Relaxed crystal structures

Na4Sn3F10 (C2/c), relaxed in r2SCAN:
{"group": "C2/c", "cell": {"a": 11.998, "b": 18.072, "c": 5.402, "beta": 91.74}, "sites": [["Na", "4e", 0, 0.047, 0.25], ["Na", "4e", 0, 0.8442, 0.25], ["Na", "8f", 0.1714, 0.229, 0.2496], ["Sn", "4e", 0, 0.6572, 0.25], ["Sn", "8f", 0.2487, 0.0811, 0.8343], ["F", "8f", 0.0359, 0.2585, 0.5149], ["F", "8f", 0.1045, 0.0491, 0.6139], ["F", "8f", 0.1219, 0.122, 0.0499], ["F", "8f", 0.1693, 0.3195, 0.935], ["F", "8f", 0.2324, 0.1704, 0.6076]]}

InSnF3 (R3m), relaxed in r2SCAN:
{"group": "R3m", "cell": {"a": 5.812, "c": 12.233}, "sites": [["Sn", "3a", 0, 0, 0], ["In", "3a", 0, 0, 0.5522], ["F", "9b", 0.1617, -0.1617, 0.1018]]}

Hg3SnF6 (Pa-3), relaxed in r2SCAN:
{"group": "Pa-3", "cell": {"a": 9.258}, "sites": [["Sn", "4a", 0, 0, 0], ["Hg", "4b", 0.5, 0.5, 0.5], ["Hg", "8c", 0.3389, 0.3389, 0.3389], ["F", "24d", 0.1876, -0.063, 0.0824]]}

Hg3SnF6 (R-3), relaxed in r2SCAN:
{"group": "R-3", "cell": {"a": 7.223, "c": 11.869}, "sites": [["Hg", "3a", 0, 0, 0], ["Hg", "6c", 0, 0, 0.2191], ["Sn", "3b", 0, 0, 0.5], ["F", "18f", 0.2284, 0.2022, 0.398]]}

Hg3SnF6 (Pbca), no spin, relaxed in r2SCAN:
{"group": "Pbca", "cell": {"a": 8.416, "b": 8.419, "c": 11.478}, "sites": [["Sn", "4a", 0, 0, 0], ["Hg", "4b", 0.5, 0.5, 0.5], ["Hg", "8c", 0.381, 0.4599, 0.2952], ["F", "8c", 0.191, -0.0478, 0.1019], ["F", "8c", 0.0994, 0.1939, -0.0581], ["F", "8c", -0.0901, 0.1127, 0.1353]]}

Hg3SnF6 (P21/c), relaxed in r2SCAN:
{"group": "P2_1/c", "cell": {"a": 5.763, "b": 8.359, "c": 9.005, "beta": 112.58}, "sites": [["Hg", "2a", 0, 0, 0], ["Hg", "4e", 0.3927, 0.1133, 0.2278], ["Sn", "2c", 0, 0, 0.5], ["F", "4e", 0.1141, 0.0725, 0.724], ["F", "4e", 0.2285, 0.6912, 0.0787], ["F", "4e", 0.2855, 0.1185, 0.4857]]}

Hg3SnF6 (Pnnm), no spin, relaxed in r2SCAN:
{"group": "Pnnm", "cell": {"a": 4.887, "b": 9.766, "c": 7.355}, "sites": [["Sn", "2a", 0, 0, 0], ["Hg", "2c", 0, 0.5, 0], ["Hg", "4g", 0.3831, 0.3146, 0], ["F", "4g", -0.2516, 0.1617, 0], ["F", "8h", 0.2163, 0.094, 0.1887]]}

Hg2CdSnF6 (Pnnm), relaxed in r2SCAN:
{"group": "Pnnm", "cell": {"a": 4.929, "b": 11.609, "c": 6.237}, "sites": [["Sn", "2a", 0, 0, 0], ["Cd", "2c", 0, 0.5, 0], ["Hg", "4g", 0.2927, 0.2964, 0], ["F", "4g", -0.2248, 0.1379, 0], ["F", "8h", 0.2331, 0.0702, 0.2276]]}
